Relaxed structures from a DFT study of an O vacancy holding one H in amorphous Ga-Zn oxide (Ga:Zn = 1:2)

They can include metastable forms and reference structures, such as a clean host or a free molecule. Learned potentials proposed many of the starting structures, and made any amorphous part.

A periodic cell (Ga24HO83Zn48, charge +1), relaxed in r2SCAN:
156
Lattice="12.67 0 0 0 12.67 0 0 0 12.67" pbc="T T T"
O 9.999 7.518 0.016
Zn 3.352 10.7 0.047
O 8.683 9.994 0.174
O 6.671 11.662 0.178
O 6.689 7.958 0.423
O 11.768 10.299 0.447
Zn 5.764 0.601 0.724
O 4.001 12.351 0.843
Zn 7.095 6.129 0.912
O 11.981 0.909 1.073
Zn 8.82 3.818 1.065
Zn 10.216 9.292 1.125
Zn 6.866 9.95 1.061
Ga 10.121 0.723 1.239
Zn 1.006 5.994 1.279
O 1.148 7.972 1.256
Ga 10.283 6.255 1.369
Zn 4.299 5.713 1.57
O 8.991 2.077 1.737
Zn 12.135 11.709 1.842
O 3.049 10.049 1.861
O 8.706 5.579 2.079
O 2.589 5.321 2.2
O 11.919 5.78 2.23
O 6.16 1.166 2.497
O 5.895 6.174 2.548
Zn 4.414 11.24 2.517
O 10.246 12.038 2.495
O 10.357 7.975 2.621
Ga 2.187 8.74 2.686
O 5.967 9.948 2.764
Ga 7.717 1.867 3.096
Zn 5.636 8.021 3.202
O 0.716 11.439 3.199
Zn 7.386 5.269 3.515
Zn 12.081 7.457 3.499
O 3.657 7.968 3.604
Zn 12.015 4.445 3.676
Ga 2.701 4.474 3.783
Zn 2.035 12.591 3.825
Zn 4.887 1.594 3.854
O 7.171 3.409 3.921
O 0.803 8.721 3.947
O 3.907 12.453 3.938
O 3.591 2.94 4.11
Zn 9.227 8.095 4.118
Ga 9.929 12.003 4.316
O 8.58 0.897 4.386
Zn 6.915 10.235 4.429
O 10.46 3.829 4.508
O 1.023 3.933 4.468
O 7.349 8.206 4.544
Ga 0.134 10.365 4.574
O 10.994 10.35 4.703
O 12.049 6.316 5.137
O 8.586 10.912 5.07
Zn 10.138 2.128 5.185
O 1.31 0.873 5.313
O 2.934 5.591 5.295
O 8.145 5.652 5.345
Ga 3.583 7.375 5.327
O 10.872 0.42 5.518
Zn 2.196 2.496 5.474
Zn 10.118 5.35 5.61
O 5.627 1.174 5.802
Zn 7.498 3.77 5.798
Zn 0.985 5.401 5.843
O 5.314 6.788 5.75
Zn 4.494 12.092 5.772
O 5.778 10.69 5.901
Ga 7.104 7.072 6.045
O 9.913 8.081 5.968
Zn 7.598 0.868 6.078
Ga 9.673 9.909 6.213
O 0.876 10.828 6.217
Zn 4.599 5.166 6.608
O 8.758 2.557 6.693
Zn 11.644 7.499 6.709
O 2.629 8.057 6.679
Ga 1.469 12.541 6.831
O 5.94 3.828 6.952
O 3.182 2.825 7.111
H 11.767 10.478 7.145
Ga 4.906 2.195 7.164
O 3.268 12.427 7.212
Zn 11.179 12.65 7.322
Zn 1.678 9.53 7.386
Ga 6.732 10.825 7.436
O 10.649 5.775 7.459
O 10.868 10.658 7.486
O 8.254 9.732 7.583
O 7.687 12.422 7.627
O 0.944 5.109 7.784
O 7.465 6.863 7.85
O 0.174 8.199 8.043
Zn 2.058 6.893 8.129
O 0.265 0.237 8.171
O 3.66 5.67 8.178
Ga 9.637 2.675 8.321
O 11.43 3.094 8.314
Zn 9.317 6.714 8.42
Zn 2.574 4.001 8.471
Ga 11.909 4.841 8.464
O 10.089 0.898 8.799
O 5.691 1.951 8.819
Zn 6.695 3.646 8.83
O 5.562 10.74 8.82
Zn 3.8 11.628 8.895
O 2.323 10.311 9.059
Ga 8.566 12.632 9.212
Ga 8.847 9.511 9.304
O 10.277 8.329 9.363
Zn 12.185 1.51 9.451
O 8.524 3.504 9.493
Ga 12.039 9.143 9.516
Ga 6.852 6.72 9.628
O 5.941 4.993 9.992
Ga 4.074 5.827 10.014
O 11.781 5.578 10.148
O 2.468 7.102 10.109
O 5.2 7.418 10.062
Zn 0.777 11.109 10.051
Zn 5.625 9.479 10.183
O 9.209 11.107 10.191
O 3.079 4.214 10.324
O 8.6 6.347 10.311
O 7.469 8.739 10.251
Ga 5.676 0.977 10.374
O 4.115 0.014 10.478
Zn 2.757 8.996 10.475
O 7.407 0.318 10.575
Zn 0.861 6.413 10.871
Zn 10.634 7.002 10.931
O 12.453 2.627 11.033
O 12.6 12.613 10.968
Zn 8.677 4.578 11.105
O 12.458 8.06 11.19
Zn 11.089 11.46 11.459
O 4.343 9.37 11.641
Zn 1.986 3.615 11.722
Zn 11.768 4.253 11.712
O 1.69 10.17 11.748
Zn 5.617 3.985 11.774
O 5.333 2.033 11.928
Ga 8.212 11.695 11.899
Zn 8.275 8.232 11.96
Zn 3.449 0.887 12.071
Zn 5.022 7.617 12.109
Ga 0.263 1.282 12.226
O 0.839 5.08 12.287
O 9.745 12.649 12.285
O 4.592 5.718 12.361
O 1.958 1.908 12.554
O 7.348 4.464 12.579
O 10.179 4.733 12.613
Ga 0.466 9.108 12.601

A periodic cell (Ga24HO83Zn48, charge +1), relaxed in HSE06:
156
Lattice="12.67 0 0 0 12.67 0 0 0 12.67" pbc="T T T"
O 9.995 7.51 0.016
Zn 3.367 10.672 0.053
O 8.688 9.995 0.175
O 6.691 11.666 0.185
O 6.696 7.949 0.418
O 11.778 10.292 0.46
Zn 5.771 0.598 0.726
O 4.011 12.337 0.831
Zn 7.093 6.119 0.918
O 11.983 0.915 1.068
Zn 8.829 3.815 1.052
Zn 10.221 9.281 1.118
Zn 6.875 9.952 1.063
Ga 10.126 0.729 1.243
Zn 1.008 5.991 1.283
O 1.153 7.969 1.258
Ga 10.28 6.252 1.366
Zn 4.305 5.691 1.584
O 8.995 2.077 1.741
O 3.056 10.036 1.867
Zn 12.138 11.72 1.851
O 8.71 5.572 2.073
O 2.591 5.304 2.201
O 11.914 5.78 2.226
O 6.16 1.19 2.491
Zn 4.409 11.236 2.519
O 10.255 12.056 2.502
O 5.899 6.173 2.554
O 10.346 7.972 2.624
Ga 2.184 8.738 2.688
O 5.974 9.945 2.764
Ga 7.718 1.868 3.096
Zn 5.63 8.02 3.21
O 0.727 11.439 3.2
Zn 7.399 5.265 3.513
Zn 12.071 7.46 3.499
O 3.649 7.966 3.612
Zn 12.009 4.436 3.664
Ga 2.688 4.465 3.782
Zn 2.028 12.613 3.823
Zn 4.881 1.589 3.851
O 7.183 3.408 3.92
O 0.796 8.729 3.938
O 3.902 12.452 3.936
O 3.575 2.933 4.098
Zn 9.224 8.119 4.128
Ga 9.934 12.004 4.317
O 8.567 0.891 4.387
Zn 6.912 10.229 4.439
O 10.466 3.83 4.519
O 1.015 3.932 4.466
O 7.341 8.203 4.551
Ga 0.141 10.372 4.573
O 11.006 10.361 4.705
O 12.045 6.321 5.136
O 8.601 10.894 5.052
Zn 10.116 2.128 5.183
O 1.311 0.875 5.319
O 2.927 5.588 5.284
O 8.142 5.656 5.348
Ga 3.575 7.368 5.328
O 10.861 0.425 5.515
Zn 2.194 2.498 5.478
Zn 10.121 5.352 5.613
O 5.618 1.181 5.806
Zn 7.493 3.775 5.796
Zn 0.976 5.395 5.837
O 5.305 6.79 5.753
Zn 4.49 12.097 5.77
O 5.787 10.706 5.907
Ga 7.094 7.068 6.04
O 9.92 8.102 5.968
Zn 7.589 0.869 6.083
Ga 9.683 9.922 6.219
O 0.872 10.829 6.219
Zn 4.594 5.164 6.599
O 8.75 2.561 6.695
Zn 11.642 7.501 6.709
O 2.619 8.052 6.673
Ga 1.464 12.542 6.832
O 5.935 3.828 6.949
O 3.182 2.82 7.116
H 11.773 10.49 7.141
Ga 4.905 2.2 7.167
O 3.257 12.413 7.207
Zn 11.178 12.66 7.319
Zn 1.672 9.53 7.39
Ga 6.734 10.828 7.442
O 10.646 5.784 7.462
O 10.879 10.668 7.48
O 8.263 9.75 7.588
O 7.683 12.423 7.634
O 0.934 5.111 7.78
O 7.459 6.878 7.842
O 0.167 8.207 8.046
Zn 2.062 6.89 8.128
O 0.261 0.273 8.153
O 3.657 5.662 8.169
Ga 9.629 2.675 8.32
O 11.413 3.108 8.319
Zn 9.311 6.731 8.415
Zn 2.566 4.002 8.469
Ga 11.902 4.848 8.463
O 10.076 0.903 8.795
O 5.689 1.948 8.817
Zn 6.691 3.638 8.83
O 5.559 10.726 8.812
Zn 3.8 11.625 8.893
O 2.325 10.304 9.065
Ga 8.56 12.636 9.216
Ga 8.846 9.519 9.306
O 10.271 8.337 9.37
Zn 12.178 1.517 9.45
O 8.519 3.497 9.489
Ga 12.034 9.143 9.519
Ga 6.854 6.71 9.617
O 5.939 4.991 9.985
Ga 4.077 5.819 9.995
O 11.784 5.578 10.145
O 2.472 7.093 10.102
O 5.207 7.403 10.056
Zn 0.8 11.1 10.088
O 7.475 8.735 10.245
Zn 5.632 9.463 10.171
O 9.193 11.113 10.192
O 3.079 4.219 10.321
O 8.596 6.343 10.297
Ga 5.673 0.981 10.373
O 4.112 0.029 10.465
Zn 2.759 8.987 10.476
O 7.402 0.321 10.575
Zn 0.861 6.415 10.871
Zn 10.637 7.003 10.93
O 12.436 2.618 11.038
O 12.614 12.61 10.981
Zn 8.674 4.579 11.097
O 12.459 8.055 11.198
Zn 11.102 11.467 11.48
O 4.349 9.353 11.63
Zn 2.003 3.627 11.735
Zn 11.778 4.257 11.708
Zn 5.62 3.987 11.778
O 1.696 10.152 11.76
O 5.334 2.03 11.926
Ga 8.219 11.699 11.899
Zn 8.274 8.243 11.96
Zn 3.46 0.887 12.076
Zn 5.038 7.601 12.098
Ga 0.268 1.287 12.224
O 0.846 5.082 12.288
O 9.747 12.647 12.296
O 4.606 5.708 12.381
O 1.961 1.91 12.542
O 7.354 4.458 12.573
O 10.185 4.733 12.607
Ga 0.466 9.101 12.606

A periodic cell (Ga24HO83Zn48, charge +1), relaxed in r2SCAN:
156
Lattice="12.67 0 0 0 12.67 0 0 0 12.67" pbc="T T T"
O 8.64 9.953 0.224
O 6.576 11.631 0.27
O 11.728 10.365 0.422
O 6.63 7.922 0.474
Zn 5.645 0.616 0.755
Zn 6.945 6.019 0.875
O 3.884 12.426 0.856
O 1.086 8.086 1.04
O 11.995 0.888 1.08
Zn 8.757 3.735 1.084
Zn 10.211 9.274 1.14
Zn 6.811 9.888 1.094
Zn 0.924 6.1 1.18
Ga 10.236 6.141 1.219
Ga 10.162 0.724 1.419
Zn 4.238 5.779 1.707
O 3.153 9.976 1.755
O 9.069 2.09 1.928
Zn 12.219 11.708 1.862
O 8.681 5.548 2.022
O 2.465 5.32 2.105
O 11.846 5.818 2.151
O 6.178 1.125 2.522
Ga 2.175 8.732 2.542
Zn 4.375 11.251 2.503
O 5.9 6.126 2.61
O 10.297 8.172 2.738
O 10.392 12.038 2.67
O 5.951 9.936 2.82
Ga 7.731 1.774 3.194
Zn 5.655 7.999 3.175
O 0.806 11.433 3.202
Zn 12.004 7.52 3.408
Zn 7.425 5.211 3.507
O 3.617 7.833 3.451
Ga 2.571 4.398 3.646
Zn 11.911 4.505 3.639
Zn 4.891 1.618 3.848
O 0.819 8.718 3.837
Zn 2.051 12.648 3.884
O 3.516 2.903 4.026
O 7.172 3.346 3.951
O 3.921 12.447 3.954
Zn 9.185 8.465 4.24
O 0.926 3.854 4.375
Zn 6.971 10.209 4.434
O 8.559 0.738 4.484
O 10.471 3.686 4.543
Ga 9.997 11.921 4.461
O 7.277 8.155 4.609
Ga 0.359 10.366 4.637
O 12.103 6.249 4.954
O 8.83 10.515 4.965
O 11.279 10.429 5.11
O 2.846 5.491 5.19
Ga 3.524 7.256 5.19
Zn 10.137 2.019 5.322
O 1.303 0.906 5.378
O 8.056 5.554 5.396
Zn 2.144 2.554 5.451
Zn 9.961 5.097 5.666
O 5.202 6.602 5.696
Zn 4.574 12.107 5.746
O 10.741 0.297 5.824
O 5.634 1.202 5.804
Zn 7.32 3.685 5.839
Zn 0.948 5.282 5.791
O 5.948 10.822 5.887
Ga 6.947 6.956 6.007
O 9.99 8.1 6.112
O 1.427 10.91 6.061
Zn 7.565 0.874 6.187
Zn 4.431 4.956 6.529
Zn 11.794 7.371 6.468
O 2.63 8.013 6.548
Ga 9.983 9.93 6.476
O 8.716 2.559 6.727
Ga 1.65 12.61 6.885
O 5.814 3.702 7.009
O 3.126 2.916 7.085
Ga 4.731 1.986 7.243
O 3.495 0.053 7.292
Zn 1.844 9.546 7.324
O 10.611 5.778 7.355
Ga 6.823 10.806 7.467
Zn 11.384 12.329 7.492
O 0.872 5.103 7.741
O 8.394 9.793 7.651
O 7.728 12.419 7.741
O 7.406 6.891 7.831
Zn 9.294 7.155 7.779
O 0.238 8.152 7.83
Zn 2.046 6.893 8.032
O 11.078 10.426 8.019
O 3.596 5.655 8.113
O 0.424 0.214 8.241
O 11.368 3.131 8.346
Ga 9.594 2.636 8.359
Ga 11.825 4.884 8.426
Zn 2.484 4.01 8.512
O 5.516 10.535 8.673
Zn 6.581 3.534 8.839
O 10.155 0.887 8.857
O 5.589 1.827 8.88
Zn 3.923 11.643 8.901
O 2.289 10.425 8.991
Ga 11.856 9.023 9.055
O 10.151 8.215 9.291
Ga 8.663 12.613 9.312
Ga 8.856 9.571 9.422
Zn 12.135 1.525 9.453
O 8.43 3.434 9.51
Ga 6.853 6.624 9.617
Ga 4.048 5.851 9.912
O 5.88 4.935 9.976
O 2.417 7.188 10.014
O 11.717 5.697 10.088
O 5.218 7.37 10.054
Zn 5.607 9.452 10.186
Zn 1.383 11.852 10.163
O 3.044 4.283 10.343
O 7.462 8.844 10.318
O 9.331 11.117 10.338
H 2.187 0.599 10.417
Zn 2.673 9.094 10.407
Ga 5.729 0.888 10.455
O 8.381 6.368 10.645
O 4.403 12.327 10.639
O 7.47 0.268 10.652
Zn 0.741 6.622 10.746
Zn 10.333 6.889 10.791
O 12.491 8.531 10.777
O 12.464 2.681 11.013
O 12.401 12.642 10.98
Zn 8.525 4.481 11.123
Zn 11.747 4.318 11.634
O 4.28 9.312 11.586
Zn 10.961 11.608 11.642
Zn 1.922 3.69 11.742
O 1.727 10.409 11.677
Zn 5.5 3.951 11.791
Zn 3.306 0.825 11.918
O 5.244 1.994 11.915
Zn 8.216 8.151 12.01
Ga 8.143 11.678 12.041
Zn 4.973 7.588 12.104
Ga 0.248 1.33 12.219
O 0.772 5.253 12.151
Ga 0.456 9.319 12.413
O 9.604 0.021 12.509
O 4.688 5.704 12.518
O 1.92 2.002 12.618
O 7.266 4.304 12.629
O 10.122 4.655 12.558
O 10.114 7.518 12.646
Zn 3.472 10.752 12.641

A periodic cell (Ga24HO83Zn48, charge +1), relaxed in HSE06:
156
Lattice="12.67 0 0 0 12.67 0 0 0 12.67" pbc="T T T"
O 8.645 9.954 0.225
O 6.59 11.629 0.268
O 11.73 10.357 0.432
O 6.64 7.91 0.457
Zn 5.654 0.607 0.752
O 3.898 12.404 0.848
Zn 6.993 6.036 0.894
O 11.988 0.889 1.076
Zn 8.758 3.73 1.074
O 1.083 8.083 1.055
Zn 10.21 9.259 1.137
Zn 6.824 9.89 1.096
Zn 0.935 6.092 1.183
Ga 10.244 6.124 1.207
Ga 10.16 0.728 1.423
Zn 4.257 5.728 1.64
O 3.142 9.968 1.77
O 9.063 2.088 1.925
Zn 12.212 11.716 1.871
O 8.693 5.542 2.022
O 2.487 5.335 2.115
O 11.844 5.809 2.146
O 6.178 1.146 2.515
Zn 4.37 11.243 2.508
O 5.889 6.119 2.586
Ga 2.166 8.732 2.562
O 10.292 8.176 2.745
O 10.393 12.056 2.68
O 5.955 9.927 2.813
Ga 7.729 1.776 3.195
Zn 5.629 7.991 3.187
O 0.799 11.425 3.208
Zn 11.99 7.51 3.41
Zn 7.419 5.209 3.503
O 3.609 7.871 3.497
Zn 11.921 4.478 3.624
Ga 2.583 4.42 3.655
Zn 4.884 1.614 3.842
O 0.803 8.717 3.844
Zn 2.038 12.649 3.882
O 3.525 2.923 4.011
O 7.185 3.348 3.95
O 3.912 12.449 3.951
Zn 9.184 8.483 4.249
O 0.941 3.865 4.366
Zn 6.959 10.199 4.441
O 8.552 0.74 4.483
Ga 9.991 11.921 4.464
O 10.489 3.685 4.553
O 7.269 8.152 4.607
Ga 0.346 10.366 4.639
O 12.075 6.244 4.964
O 8.83 10.51 4.957
O 11.271 10.431 5.118
O 2.838 5.509 5.198
Ga 3.523 7.264 5.218
Zn 10.127 2.019 5.325
O 1.313 0.914 5.377
Zn 2.167 2.554 5.435
O 8.067 5.564 5.386
Zn 9.991 5.135 5.638
O 5.204 6.605 5.698
Zn 4.568 12.118 5.746
O 10.728 0.291 5.825
O 5.632 1.21 5.804
Zn 7.346 3.695 5.835
Zn 0.937 5.282 5.783
O 5.962 10.852 5.887
Ga 6.95 6.954 6.001
O 9.986 8.108 6.121
O 1.401 10.914 6.065
Zn 7.564 0.866 6.193
Zn 4.442 4.969 6.546
Zn 11.786 7.375 6.481
Ga 9.98 9.933 6.479
O 2.649 8.025 6.58
O 8.716 2.553 6.735
Ga 1.642 12.614 6.882
O 5.832 3.71 7.002
O 3.142 2.918 7.076
Ga 4.754 2.014 7.236
O 3.476 0.037 7.283
Zn 1.829 9.556 7.328
O 10.61 5.785 7.361
Ga 6.819 10.813 7.471
Zn 11.38 12.33 7.494
O 8.393 9.806 7.65
O 0.866 5.112 7.736
O 7.404 6.89 7.821
Zn 9.292 7.159 7.786
O 0.233 8.163 7.835
O 7.726 12.418 7.755
Zn 2.067 6.891 8.047
O 11.068 10.423 8.026
O 3.606 5.648 8.132
O 0.415 0.233 8.226
Ga 9.6 2.638 8.361
O 11.365 3.142 8.358
Ga 11.825 4.891 8.424
Zn 2.481 4.012 8.497
O 5.503 10.522 8.653
Zn 6.595 3.523 8.832
O 10.149 0.894 8.862
O 5.597 1.826 8.87
Zn 3.916 11.639 8.892
O 2.278 10.423 9.004
Ga 11.851 9.021 9.059
O 10.147 8.226 9.297
Ga 8.662 12.622 9.319
Ga 8.862 9.588 9.414
Zn 12.141 1.523 9.456
O 8.438 3.431 9.51
Ga 6.844 6.593 9.595
Ga 4.043 5.831 9.938
O 5.885 4.92 9.966
O 2.417 7.177 10.025
O 5.227 7.352 10.043
O 11.715 5.696 10.087
Zn 5.61 9.435 10.16
Zn 1.385 11.831 10.198
O 3.027 4.269 10.331
O 7.472 8.874 10.314
O 9.329 11.127 10.338
H 2.167 0.601 10.431
Ga 5.728 0.891 10.447
Zn 2.672 9.087 10.412
O 8.375 6.372 10.618
O 4.397 12.347 10.618
O 7.467 0.27 10.653
Zn 0.738 6.619 10.754
Zn 10.327 6.889 10.784
O 12.488 8.536 10.783
O 12.47 2.672 11.021
O 12.401 12.634 10.992
Zn 8.519 4.491 11.116
Zn 11.752 4.313 11.626
O 4.287 9.302 11.57
Zn 1.913 3.68 11.736
O 1.726 10.387 11.695
Zn 10.96 11.611 11.662
Zn 5.514 3.946 11.788
Zn 3.316 0.824 11.933
O 5.257 1.99 11.91
Zn 8.214 8.171 11.991
Ga 8.147 11.679 12.036
Zn 4.999 7.58 12.081
Ga 0.256 1.322 12.22
O 0.768 5.248 12.157
O 4.633 5.692 12.445
Ga 0.452 9.31 12.428
O 9.599 0.018 12.521
O 1.918 1.997 12.628
O 7.267 4.322 12.63
O 10.123 4.647 12.552
O 10.103 7.502 12.644
Zn 3.473 10.721 12.652
